Relaxed structures: Mo2C on CdS(000-1)

The contact is strained to fit the semiconductor's face, in one or more orientations, and the learned potential PET-MAD chose the terminations. DFT then relaxed each cell, with the semiconductor's middle held.

A periodic cell with two interfaces (C34Cd41Mo73S48), relaxed in r2SCAN:
196
Lattice="6.2555 3.6116 0 -6.2555 10.8349 0 0.2431 3.9392 40.2052" pbc="T T T"
Cd 0 4.816 1.277
Cd 4.17 4.816 1.277
Cd -2.085 8.427 1.277
Cd 2.085 8.427 1.277
Cd -4.17 12.039 1.277
Cd 0 12.039 1.277
S 2.085 3.612 2.111
S 0 7.223 2.111
S 4.17 7.223 2.111
S -2.085 10.835 2.111
S 2.085 10.835 2.111
S 0 14.446 2.111
Cd 2.085 3.612 4.666
Cd 0 7.223 4.666
Cd 4.17 7.223 4.666
Cd -2.085 10.835 4.666
Cd 2.085 10.835 4.666
Cd 0 14.446 4.666
S 0 4.816 5.5
S 4.17 4.815 5.5
S -2.085 8.427 5.5
S 2.085 8.427 5.5
S -4.17 12.039 5.5
S 0 12.039 5.5
Cd -2.228 8.301 8.05
Cd 2.038 8.567 8.012
Cd -4.171 11.97 7.987
Cd -0.022 4.826 8.108
Cd 4.1 4.865 8.067
Cd 0.118 11.925 8.075
S 2.068 3.52 8.845
S 4.09 7.28 8.847
S -2.081 10.772 8.847
S -0.049 14.412 8.781
S -0.03 7.277 8.856
S 2.067 10.808 9.144
Cd 0.717 7.737 11.24
Cd -2.628 10.531 11.243
Cd -5.856 11.393 11.151
Cd 2.221 2.877 11.317
Cd 3.576 7.524 11.379
S -0.174 4.68 11.79
S 4.009 4.825 11.784
S 1.378 12.616 12.654
Mo 1.904 5.551 12.806
S -0.377 9.521 12.861
S -2.153 12.518 13.437
Mo -4.227 11.369 13.473
Mo -2.594 8.583 13.619
Mo 0.618 3.265 13.687
C 3.323 10.114 13.706
Mo -0.891 5.893 13.801
C 0.093 15.684 13.781
C 0.93 6.956 13.918
Mo 4.368 5.376 14.166
Mo 2.681 8.133 14.211
Mo 1.337 10.721 14.255
Mo -0.287 13.65 14.253
Mo 0.015 8.332 15.161
Mo -3.122 13.884 15.193
Mo -1.626 11.086 15.299
Mo 1.625 5.614 15.419
C -2.088 8.973 15.511
C 1.052 3.496 15.623
C 3.426 6.713 15.563
C 0.234 12.073 15.598
Mo -1.024 4.173 15.803
Mo -4.154 9.512 15.824
Mo -2.582 6.863 15.869
Mo -5.691 12.255 15.867
Mo 0.965 10.627 16.931
Mo 4.077 5.232 16.971
Mo 2.51 8.017 17.013
Mo -0.609 13.424 16.998
C 0.423 8.564 17.22
C -2.677 13.993 17.221
C -1.903 5.408 17.306
C -5.001 10.82 17.295
Mo -1.601 9.167 17.544
Mo -3.159 11.888 17.482
Mo 1.534 3.716 17.594
Mo -0.097 6.504 17.577
Mo 5.013 7.602 18.73
Mo 3.414 10.34 18.687
Mo 1.916 13.011 18.699
Mo 0.302 15.741 18.7
C 0.587 5.066 18.985
C 4.512 5.492 19.001
C -2.523 10.483 18.961
C 1.373 10.909 18.987
Mo 2.421 6.104 19.252
Mo 0.867 8.842 19.266
Mo -0.683 11.515 19.259
Mo -2.239 14.259 19.276
Mo 1.27 3.599 20.412
Mo -0.289 6.333 20.437
Mo -1.862 9.005 20.389
Mo -3.417 11.744 20.416
C -2.379 6.943 20.697
C 1.542 7.37 20.704
C -5.488 12.365 20.708
C -1.579 12.785 20.701
Mo 4.971 5.725 21.012
Mo 3.355 8.453 20.958
Mo 1.834 11.141 20.99
Mo 0.226 13.875 20.974
Mo 2.22 5.969 22.15
Mo 0.624 8.709 22.146
Mo -0.916 11.399 22.148
Mo -2.5 14.12 22.134
C 1.715 3.874 22.416
C 4.021 7.061 22.411
C -1.423 9.297 22.401
C 0.895 12.468 22.427
Mo -0.381 4.468 22.678
Mo -1.939 7.237 22.701
Mo -3.514 9.906 22.652
Mo -5.067 12.647 22.711
Mo 4.66 5.594 23.83
Mo 3.14 8.353 23.837
Mo 1.585 11.003 23.832
Mo 0.011 13.77 23.824
C -1.26 5.757 24.076
C -4.384 11.175 24.081
C 1.064 8.948 24.179
C -2.04 14.357 24.193
Mo 0.535 6.852 24.416
Mo -2.577 12.288 24.404
Mo 2.163 4.085 24.452
Mo -1.005 9.509 24.458
Mo -0.572 4.324 25.536
Mo -2.225 7.032 25.497
Mo -3.766 9.8 25.555
Mo -5.239 12.47 25.596
C 1.247 5.432 25.829
C 5.228 5.843 25.803
C -1.905 10.873 25.814
C 2.016 11.327 25.829
Mo 3.141 6.332 26.222
Mo 1.387 9.261 26.21
Mo -0.078 11.859 26.282
Mo -1.66 14.619 26.283
Mo 0.36 6.861 27.121
Mo -2.926 12.188 27.145
Mo 1.822 3.843 27.188
Mo -1.338 9.286 27.154
C -1.597 7.283 27.535
C 2.211 7.747 27.485
Mo 3.949 8.83 27.572
Mo 0.988 14.377 27.611
Mo 5.763 6.168 27.697
C -0.904 13.212 27.682
Mo 2.679 11.396 27.77
S 3.664 5.01 28.265
S 0.391 10.489 28.299
S -0.011 4.748 28.759
S -3.116 10.068 28.79
S -4.619 12.824 28.851
S -0.464 13.44 29.383
S 3.15 9.837 29.655
Cd 0.179 11.271 31.089
Cd 0.443 3.928 31.27
Cd 2.393 7.819 31.33
Cd -3.871 11.067 31.311
Cd -1.807 14.796 31.272
Cd -1.809 7.444 31.468
S 2.436 5.304 32.038
S 0.183 8.839 32.065
S 0.312 15.969 32.125
S 2.283 12.294 32.168
S -1.894 12.372 32.185
S 4.619 8.612 32.273
Cd 2.328 5.143 34.705
Cd 0.243 8.755 34.705
Cd 4.413 8.755 34.705
Cd -1.842 12.366 34.705
Cd 2.328 12.366 34.705
Cd 0.243 15.978 34.705
S 0.243 3.939 35.539
S -1.842 7.551 35.539
S 2.328 7.551 35.539
S -3.927 11.163 35.539
S 0.243 11.162 35.539
S -1.842 14.774 35.539
Cd 0.243 3.939 38.094
Cd -1.842 7.551 38.094
Cd 2.328 7.551 38.094
Cd -3.927 11.163 38.094
Cd 0.243 11.162 38.094
Cd -1.842 14.774 38.094
S 2.328 5.143 38.928
S 0.243 8.755 38.928
S 4.413 8.755 38.928
S -1.842 12.366 38.928
S 2.328 12.366 38.928
S 0.243 15.978 38.928

A periodic cell with two interfaces (C40Cd47Mo94S58), relaxed in r2SCAN:
239
Lattice="6.2555 3.6116 0 -10.4259 10.8349 0 5.161 -4.2479 40.6457" pbc="T T T"
Cd 2.085 1.204 1.277
Cd -4.17 4.816 1.277
Cd 0 4.815 1.277
Cd 4.17 4.815 1.277
Cd -6.255 8.427 1.277
Cd -2.085 8.427 1.277
Cd -4.17 12.039 1.277
S -2.085 3.612 2.111
S 2.085 3.612 2.111
S 6.256 3.612 2.111
S -4.17 7.223 2.111
S 0 7.223 2.111
S -6.255 10.835 2.111
S -2.085 10.835 2.111
Cd -2.085 3.612 4.666
Cd 2.085 3.612 4.666
Cd 6.256 3.612 4.666
Cd -4.17 7.223 4.666
Cd 0 7.223 4.666
Cd -6.255 10.835 4.666
Cd -2.085 10.835 4.666
S 2.085 1.204 5.5
S -4.17 4.816 5.5
S 0 4.816 5.5
S 4.17 4.816 5.5
S -6.255 8.427 5.5
S -2.085 8.427 5.5
S -4.17 12.039 5.5
Cd 2.111 1.062 8.001
Cd -4.343 11.991 8.031
Cd 0.035 4.72 8.056
Cd 4.084 4.871 8.074
Cd -4.147 4.998 8.053
Cd -2.157 8.317 8.072
Cd -6.111 8.496 8.105
S -2.093 10.85 8.632
S 6.173 3.605 8.832
S 0.07 7.191 8.766
S 2.129 3.476 8.894
S -2.113 3.693 8.978
S -4.157 7.255 9.101
S -6.311 10.857 9.073
Cd -2.269 11.03 11.035
Cd 2.955 2.267 11.063
Cd -0.022 6.518 11.155
Cd 5.613 3.315 11.26
Cd -2.166 4.476 11.418
S 1.847 -0.263 11.993
S 3.597 5.209 12.094
S 0.631 3.341 12.171
S -1.327 8.612 12.404
S -5.022 10.702 12.42
S -6.026 7.762 12.521
S 1.921 7.635 12.893
Mo -2.063 12.305 13.522
Mo 3.317 0.599 13.641
Mo -0.945 2.287 13.631
Mo 4.024 3.34 13.584
Mo -0.249 5.112 13.582
Mo -3.028 9.738 13.619
Mo 0.638 0.122 14.188
Mo 2.617 5.638 14.268
Mo -5.696 9.264 14.319
Mo -0.508 10.037 14.318
Mo 1.561 2.915 14.379
Mo -2.597 4.744 14.401
Mo 5.791 1.09 14.478
Mo -1.576 7.439 14.479
C -3.28 6.509 15.142
C 5.258 2.943 15.195
C 1.029 4.76 15.213
C -7.247 8.271 15.23
C 2.085 1.08 15.257
C -2.11 2.882 15.255
C 0.081 8.306 15.296
C -4.154 10.082 15.341
Mo 2.721 -0.714 16.165
Mo 3.671 2.032 16.222
Mo -0.54 3.825 16.212
Mo 4.769 4.691 16.181
Mo 0.553 6.538 16.207
Mo -3.537 8.292 16.204
Mo -2.566 11.047 16.213
Mo -4.734 5.697 16.32
Mo 1.018 1.529 17.014
Mo 6.32 2.427 17.026
Mo 2.125 4.214 16.962
Mo -2.071 6.001 17.022
Mo -6.192 7.814 17.036
Mo 3.085 6.945 17.061
Mo -1.088 8.73 17.111
Mo -5.203 10.561 17.096
C 1.634 -0.237 17.939
C 3.679 5.169 17.947
C 4.735 1.569 17.975
C 0.566 3.363 17.966
C -3.623 5.155 18.024
C -0.496 6.957 17.986
C -4.644 8.775 17.987
C -1.521 10.582 17.997
Mo 3.189 0.593 18.935
Mo 8.317 1.528 18.895
Mo -0.994 2.397 18.942
Mo 4.151 3.345 18.881
Mo -0.034 5.127 18.893
Mo -4.2 6.939 18.932
Mo 1.096 7.784 18.977
Mo -3.072 9.614 18.956
Mo 0.52 0.228 19.695
Mo 2.602 5.634 19.718
Mo -1.568 7.446 19.726
Mo -5.732 9.262 19.721
Mo 5.811 1.105 19.754
Mo 1.623 2.9 19.758
Mo -2.531 4.7 19.766
Mo -0.446 10.126 19.765
C 2.1 1.064 20.679
C -2.078 2.867 20.698
C 5.219 2.88 20.653
C 1.046 4.674 20.669
C -3.106 6.471 20.691
C -7.283 8.295 20.664
C -0.002 8.287 20.707
C -4.165 10.103 20.698
Mo 2.677 -0.703 21.603
Mo 3.64 2.046 21.643
Mo 4.759 4.701 21.598
Mo -4.695 5.634 21.644
Mo 0.589 6.505 21.599
Mo -3.581 8.314 21.597
Mo -2.606 11.065 21.627
Mo -0.521 3.826 21.657
Mo 1.015 1.526 22.441
Mo 6.308 2.39 22.394
Mo 2.142 4.181 22.421
Mo -2.031 5.996 22.447
Mo -6.207 7.814 22.415
Mo 5.191 -0.264 22.465
Mo 3.095 6.923 22.467
Mo -1.07 8.746 22.479
C 1.587 -0.245 23.371
C 4.721 1.568 23.388
C 0.568 3.352 23.41
C -3.622 5.15 23.401
C 3.692 5.168 23.387
C -0.478 6.961 23.391
C -4.654 8.779 23.363
C -1.535 10.586 23.39
Mo 8.314 1.525 24.291
Mo 4.148 3.336 24.306
Mo -0.018 5.128 24.332
Mo -4.196 6.941 24.286
Mo 3.166 0.601 24.353
Mo -0.985 2.405 24.376
Mo 1.091 7.8 24.371
Mo -3.085 9.621 24.351
Mo 4.667 -1.557 25.092
Mo 0.5 0.26 25.103
Mo 5.798 1.133 25.149
Mo -1.592 7.46 25.119
Mo -0.456 10.124 25.146
Mo 1.651 2.908 25.185
Mo -2.511 4.723 25.152
Mo 2.618 5.655 25.161
C 3.149 -2.556 26.067
C 6.243 -0.699 26.086
C 2.041 1.068 26.133
C 5.235 2.958 26.137
C 1.116 4.661 26.136
C -3.136 6.465 26.058
C -0.013 8.324 26.118
C 4.194 6.416 26.176
Mo 0.519 6.473 26.931
Mo -3.714 8.262 26.912
Mo 2.588 -0.756 26.969
Mo 7.852 0.124 27.015
Mo 3.684 1.924 26.966
Mo -0.474 3.773 27.014
Mo 1.576 9.19 27.072
Mo 4.732 4.661 27.306
Mo 5.151 -0.147 27.727
Mo 6.457 2.392 27.736
Mo 2.984 7.063 27.685
Mo -6.128 7.909 27.741
Mo -2.014 6.098 27.79
Mo 1.019 1.657 27.928
Mo 2.209 4.125 27.912
Mo -1.051 8.712 27.883
S -3.01 7.902 29.145
S 3.534 -1.195 29.205
S 6.89 0.471 29.231
S 3 2.168 29.244
S -0.203 6.803 29.214
S 0.303 3.588 29.283
S 0.601 9.781 29.263
S 5.886 3.92 29.379
S 3.366 5.654 29.438
Cd 3.067 -0.638 31.726
Cd 7.25 -0.581 31.66
Cd 5.093 2.976 31.733
Cd -1.074 6.609 31.73
Cd 0.916 2.929 31.771
Cd -5.211 6.605 31.795
Cd 3.067 6.535 31.886
S 0.988 0.537 32.588
S 5.146 0.58 32.56
S 9.348 0.552 32.574
S 3.007 4.107 32.623
S -1.142 4.219 32.594
S -3.142 7.848 32.568
S 1.014 7.795 32.602
Cd 0.991 0.568 35.145
Cd 5.161 0.568 35.145
Cd 9.331 0.568 35.145
Cd -1.094 4.179 35.145
Cd 3.076 4.179 35.145
Cd -3.18 7.791 35.145
Cd 0.991 7.791 35.145
S 3.076 -0.636 35.98
S 7.246 -0.636 35.98
S 0.991 2.975 35.98
S 5.161 2.975 35.98
S -5.265 6.587 35.98
S -1.094 6.587 35.98
S 3.076 6.587 35.98
Cd 3.076 -0.636 38.534
Cd 7.246 -0.636 38.534
Cd 0.991 2.975 38.534
Cd 5.161 2.975 38.534
Cd -5.265 6.587 38.534
Cd -1.094 6.587 38.534
Cd 3.076 6.587 38.534
S 0.991 0.568 39.369
S 5.161 0.568 39.369
S 9.331 0.568 39.369
S -1.094 4.179 39.369
S 3.076 4.179 39.369
S -3.18 7.791 39.369
S 0.991 7.791 39.369

A periodic cell with two interfaces (C40Cd49Mo88S58), relaxed in r2SCAN:
235
Lattice="8.3407 7.2232 0 -10.4259 3.6116 0 0.1734 0.2711 41.3509" pbc="T T T"
Cd -2.085 1.204 1.277
Cd -8.341 4.815 1.277
Cd -4.17 4.816 1.277
Cd 0 4.816 1.277
Cd 4.17 4.816 1.277
Cd -2.085 8.427 1.277
Cd 2.085 8.427 1.277
S -6.255 3.612 2.111
S -2.085 3.612 2.111
S 2.085 3.612 2.111
S -4.17 7.223 2.111
S 0 7.223 2.111
S 4.17 7.223 2.111
S -2.085 10.835 2.111
Cd -6.255 3.612 4.666
Cd -2.085 3.612 4.666
Cd 2.085 3.612 4.666
Cd -4.17 7.223 4.666
Cd 0 7.223 4.666
Cd 4.17 7.223 4.666
Cd -2.085 10.835 4.666
S -2.085 1.204 5.5
S -8.341 4.815 5.5
S -4.17 4.816 5.5
S 0 4.816 5.5
S 4.17 4.816 5.5
S -2.085 8.427 5.5
S 2.085 8.427 5.5
Cd -4.214 4.805 8.012
Cd 4.145 4.763 8.028
Cd -2.166 8.461 8.044
Cd 2.12 8.492 8.027
Cd -2.041 1.316 8.097
Cd -8.4 4.773 8.083
Cd -0.02 4.793 8.054
S 4.187 7.221 8.72
S 0.008 7.26 8.726
S -4.196 7.196 8.848
S 2.069 3.593 8.922
S -6.29 3.625 8.969
S -2.123 3.733 8.97
S -2.142 10.8 9.002
Cd 4.43 7.118 11.206
Cd 0.294 7.352 11.171
Cd 2.776 3.537 11.387
Cd -6.208 4.553 11.387
Cd -4.227 6.53 11.374
Cd -2.708 4.116 11.573
Cd 7.953 6.975 11.608
S -2.192 1.623 11.824
S -8.773 4.848 12.193
S 2.281 6.023 12.158
S -2.001 7.69 12.207
S 5.423 5.088 12.441
S -4.975 2.659 12.925
S -0.462 4.396 13.436
S 0.803 8.761 13.401
Mo -4.558 4.745 14.008
C -5.746 6.332 13.961
Mo -3.156 1.629 14.117
Mo 3.585 4.395 14.057
Mo -3.024 9.071 14.062
Mo 0.859 2.523 14.181
Mo -8.53 3.577 14.233
Mo -1.756 6.269 14.17
C 6.357 7.211 14.171
Mo 2.276 7.071 14.328
Mo -6.018 2.649 15.193
Mo -1.794 3.515 15.345
C -3.084 5.328 15.348
C 2.096 3.521 15.388
Mo 0.791 5.31 15.417
Mo -6.976 5.431 15.406
Mo -4.399 7.193 15.424
Mo -0.283 8.057 15.424
C 3.673 8.063 15.431
C -1.522 9.823 15.413
Mo -0.625 0.768 15.484
Mo 4.99 6.313 15.46
C -6.44 3.952 16.842
C -1.274 2.211 16.921
Mo 3.341 4.319 16.945
Mo -4.34 4.547 16.886
C 0.277 6.693 16.934
Mo -3.387 1.594 16.994
Mo 0.853 2.795 17.007
Mo -8.566 3.383 17
C 5.504 4.906 16.954
Mo -1.842 6.13 16.967
Mo 2.413 7.318 17.039
Mo -2.747 9.06 16.97
Mo -5.998 2.542 18.341
Mo -6.939 5.443 18.319
Mo -4.43 7.048 18.346
Mo -0.786 0.745 18.373
C 1.356 1.281 18.37
C -3.886 3.088 18.357
Mo -1.769 3.634 18.358
Mo 0.785 5.222 18.352
C 2.897 5.793 18.384
Mo 5.026 6.348 18.373
C -2.301 7.588 18.39
Mo -0.195 8.149 18.383
Mo -3.329 1.692 19.909
Mo 0.804 2.682 19.91
Mo -8.532 3.489 19.903
C -0.486 4.434 19.873
Mo 3.451 4.387 19.904
Mo -4.404 4.503 19.867
Mo -1.759 6.184 19.914
C -5.694 6.251 19.859
C 6.288 7.146 19.887
Mo 2.357 7.182 19.94
Mo -2.852 9.003 19.901
C 1.096 8.954 19.865
Mo -0.748 0.753 21.325
Mo -5.962 2.585 21.291
C 2.134 3.539 21.319
Mo -1.79 3.596 21.312
C -3.094 5.344 21.303
Mo 0.835 5.279 21.316
Mo -6.992 5.418 21.288
Mo 4.985 6.328 21.346
Mo -4.386 7.094 21.314
Mo -0.232 8.113 21.308
C 3.684 8.075 21.326
C -1.522 9.86 21.307
C -1.265 2.179 22.823
Mo 0.831 2.742 22.828
Mo -8.578 3.442 22.822
C -6.472 3.996 22.799
Mo -4.374 4.566 22.82
C 5.504 4.906 22.846
Mo -1.821 6.146 22.824
C 0.304 6.684 22.816
Mo 2.417 7.237 22.842
Mo -2.806 9.068 22.835
Mo -3.366 1.607 22.858
Mo 3.419 4.332 22.861
Mo -1.792 3.613 24.249
Mo -0.221 8.139 24.223
Mo -0.775 0.761 24.304
C 1.365 1.292 24.262
Mo -5.939 2.543 24.268
C -3.871 3.108 24.268
Mo 0.784 5.238 24.272
Mo -6.936 5.438 24.263
C 2.893 5.738 24.324
Mo 4.973 6.391 24.292
Mo -4.399 7.065 24.27
C -2.304 7.611 24.285
Mo -1.715 6.125 25.746
Mo 2.302 7.263 25.735
C 1.074 8.96 25.713
Mo -3.483 1.627 25.797
Mo 0.826 2.695 25.77
Mo -8.496 3.467 25.751
C -0.511 4.374 25.755
Mo -4.38 4.558 25.764
C -5.69 6.27 25.795
C 6.301 7.146 25.792
Mo -2.921 9.023 25.779
Mo 3.463 4.342 25.906
C -1.462 9.728 27.05
Mo -5.956 2.708 27.14
C 2.101 3.477 27.249
Mo -7.015 5.349 27.191
C -3.035 5.351 27.178
Mo -4.35 7.211 27.237
Mo -0.149 8.02 27.194
C 3.454 8.048 27.25
Mo -0.526 0.719 27.308
Mo -1.674 3.64 27.347
Mo 0.684 5.182 27.288
Mo 5.144 6.69 27.48
C -2.335 1.674 27.719
C 4.558 4.764 27.693
Mo -1.764 6.269 28.542
Mo 2.1 7.219 28.531
Mo 0.87 2.599 28.64
Mo -8.649 3.335 28.559
Mo -2.553 8.94 28.596
Mo -3.915 1.93 28.75
Mo -4.274 4.651 28.658
Mo 2.936 4.816 28.73
S -6.516 4.086 29.182
S -0.542 4.402 29.363
S -0.152 8.218 29.695
S -0.102 0.485 29.847
S -3.778 6.999 29.759
S 4.14 6.959 29.983
S 2.582 3.194 30.377
S -3.747 3.364 30.672
Cd -5.832 3.876 32.414
Cd -1.941 3.925 32.417
Cd -4.046 7.568 32.364
Cd 0.142 7.579 32.379
Cd 0.239 0.343 32.48
Cd 4.389 7.533 32.496
Cd 2.214 3.874 32.731
S 0.112 5.164 33.245
S -1.944 8.745 33.225
S -1.865 1.506 33.304
S -8.033 4.966 33.316
S 4.35 5.117 33.322
S 2.249 8.692 33.251
S -3.941 5.265 33.383
Cd -1.912 1.475 35.851
Cd -8.167 5.087 35.851
Cd -3.997 5.087 35.851
Cd 0.173 5.087 35.851
Cd 4.344 5.087 35.851
Cd -1.912 8.698 35.851
Cd 2.259 8.698 35.851
S 0.173 0.271 36.685
S -6.082 3.883 36.685
S -1.912 3.883 36.685
S 2.259 3.883 36.685
S -3.997 7.494 36.685
S 0.173 7.494 36.685
S 4.344 7.494 36.685
Cd 0.173 0.271 39.239
Cd -6.082 3.883 39.239
Cd -1.912 3.883 39.239
Cd 2.259 3.883 39.239
Cd -3.997 7.494 39.239
Cd 0.173 7.494 39.239
Cd 4.344 7.494 39.239
S -1.912 1.475 40.074
S -8.167 5.087 40.074
S -3.997 5.087 40.074
S 0.173 5.087 40.074
S 4.344 5.087 40.074
S -1.912 8.698 40.074
S 2.259 8.698 40.074

A periodic cell with two interfaces (C35Cd34Mo73S41), relaxed in r2SCAN:
183
Lattice="6.2555 3.6116 0 -8.3407 7.2232 0 2.1375 -0.8063 42.7962" pbc="T T T"
Cd 2.085 1.204 1.277
Cd -4.17 4.815 1.277
Cd 0 4.816 1.277
Cd 4.17 4.816 1.277
Cd -2.085 8.427 1.277
S -2.085 3.612 2.111
S 2.085 3.612 2.111
S 6.256 3.612 2.111
S -4.17 7.223 2.111
S 0 7.223 2.111
Cd -2.085 3.612 4.666
Cd 2.085 3.612 4.666
Cd 6.256 3.612 4.666
Cd -4.17 7.223 4.666
Cd 0 7.223 4.666
S 2.085 1.204 5.5
S -4.17 4.816 5.5
S 0 4.816 5.5
S 4.17 4.816 5.5
S -2.085 8.427 5.5
Cd 2.157 1.136 7.995
Cd -0.003 4.712 8.001
Cd -4.315 4.946 8.036
Cd 4.231 4.798 8.087
Cd -2.16 8.393 8.123
S -2.209 3.67 8.72
S 2.12 3.558 8.804
S -0.022 7.113 8.796
S 6.34 3.61 8.888
S -4.212 7.255 9.185
Cd -2.67 4.057 11.146
Cd 2.155 2.744 11.19
Cd 0.34 6.222 11.16
Cd 0.907 0.061 11.434
S 4.833 2.575 11.787
S -0.253 3.729 11.787
S -5.071 5.109 11.75
Mo -4.572 7.578 11.84
S 2.764 5.459 12.1
S -2.142 6.867 12.101
C -0.934 1.295 13.731
Mo 0.536 2.586 13.74
Mo 3.731 3.684 13.672
Mo -1.185 4.939 13.74
Mo 1.974 7.319 13.749
Mo -5.972 6 13.789
C 0.372 6.157 13.779
C -4.352 7.205 13.808
Mo -2.851 8.582 13.778
C 2.164 3.125 15.032
Mo 2.888 1.196 15.147
C -2.719 4.295 15.078
C -1.271 9.111 15.117
Mo -1.944 2.392 15.248
Mo 6.277 3.789 15.239
Mo 1.38 5.007 15.273
Mo -3.469 6.187 15.343
Mo -0.527 7.213 15.324
Mo 0.694 2.616 16.623
Mo 3.63 3.57 16.6
Mo -1.24 4.78 16.634
Mo 2.088 7.405 16.648
Mo -2.754 8.634 16.647
C 1.486 0.706 16.701
C 2.861 5.483 16.733
Mo -6.085 6.015 16.666
C -1.987 6.705 16.783
Mo 2.922 1.215 18.148
Mo -1.927 2.402 18.143
Mo 6.263 3.78 18.139
C 4.591 2.503 18.162
C -0.269 3.695 18.174
C -5.121 4.897 18.189
Mo 1.411 4.967 18.176
Mo -3.459 6.182 18.188
Mo -0.534 7.231 18.19
C 5.29 4.898 19.645
Mo 0.713 2.577 19.674
Mo 3.614 3.606 19.675
Mo -1.248 4.808 19.688
Mo -6.107 6.019 19.684
C 0.431 6.094 19.667
C -4.435 7.317 19.653
Mo 2.106 7.391 19.69
Mo -2.763 8.612 19.678
C 2.158 3.098 21.142
C -1.303 9.109 21.143
Mo 2.91 1.169 21.157
Mo -1.955 2.368 21.166
Mo 6.288 3.819 21.156
C -2.699 4.298 21.157
Mo 1.417 5.022 21.19
Mo -3.453 6.223 21.184
Mo -0.559 7.181 21.192
Mo 3.606 3.571 22.632
Mo -2.754 8.638 22.63
C 1.475 0.682 22.656
Mo 0.723 2.614 22.655
Mo -1.26 4.777 22.662
C 2.866 5.498 22.675
Mo -6.12 5.975 22.655
C -2.009 6.711 22.683
Mo 2.125 7.434 22.666
Mo 2.917 1.21 24.13
Mo -1.934 2.405 24.136
C 4.596 2.489 24.144
Mo 6.275 3.773 24.122
Mo -3.463 6.194 24.147
C -0.256 3.71 24.168
Mo 1.422 4.994 24.163
Mo -0.563 7.217 24.171
C 1.122 8.5 24.175
Mo 0.708 2.573 25.641
Mo 3.624 3.6 25.645
C 5.305 4.876 25.62
C -4.449 7.323 25.636
Mo -1.238 4.808 25.672
Mo -6.1 6.02 25.651
C 0.424 6.104 25.664
Mo 2.09 7.394 25.688
Mo -2.784 8.612 25.655
Mo -1.898 2.395 27.127
C 2.085 3.075 27.098
C -1.255 9.128 27.08
Mo 2.886 1.172 27.174
Mo 6.295 3.819 27.175
C -2.687 4.316 27.157
Mo 1.404 5.011 27.223
Mo -3.522 6.208 27.192
Mo -0.549 7.197 27.24
Mo 3.682 3.54 28.416
Mo -2.816 8.674 28.453
C 1.446 0.663 28.719
Mo -1.297 4.804 28.701
C 2.995 5.452 28.725
C -2.103 6.776 28.726
Mo 2.131 7.414 28.654
Mo 0.095 9.523 28.73
Mo 0.746 2.64 28.775
C 0.418 6.101 28.804
Mo -1.644 2.293 29.875
Mo -3.756 6.237 29.918
Mo 3.066 1.21 30.025
C 4.582 2.507 29.959
Mo 1.528 4.831 29.992
Mo 6.17 3.696 30.132
Mo -0.64 7.365 30.061
S -2.684 4.242 30.732
S 1.495 2.702 31.215
S -6.054 6.291 31.206
S -2.514 7.523 31.699
S 0.514 5.981 31.842
S 4.818 4.691 31.922
Cd 0.037 2.708 33.618
Cd -1.964 6.328 33.843
Cd 2.117 6.361 33.876
Cd 4.251 2.877 33.958
Cd -6.132 6.389 34.112
S -2.026 3.935 34.654
S 2.075 3.943 34.714
S -4.084 7.67 34.747
S 6.389 3.992 34.782
S 0.06 7.612 34.799
Cd -2.033 4.009 37.296
Cd 2.138 4.009 37.296
Cd 6.308 4.009 37.296
Cd -4.118 7.621 37.296
Cd 0.052 7.621 37.296
S 0.052 2.805 38.13
S 4.223 2.805 38.13
S -6.203 6.417 38.13
S -2.033 6.417 38.13
S 2.138 6.417 38.13
Cd 0.052 2.805 40.685
Cd 4.223 2.805 40.685
Cd -6.203 6.417 40.685
Cd -2.033 6.417 40.685
Cd 2.138 6.417 40.685
S -2.033 4.009 41.519
S 2.138 4.009 41.519
S 6.308 4.009 41.519
S -4.118 7.621 41.519
S 0.052 7.621 41.519
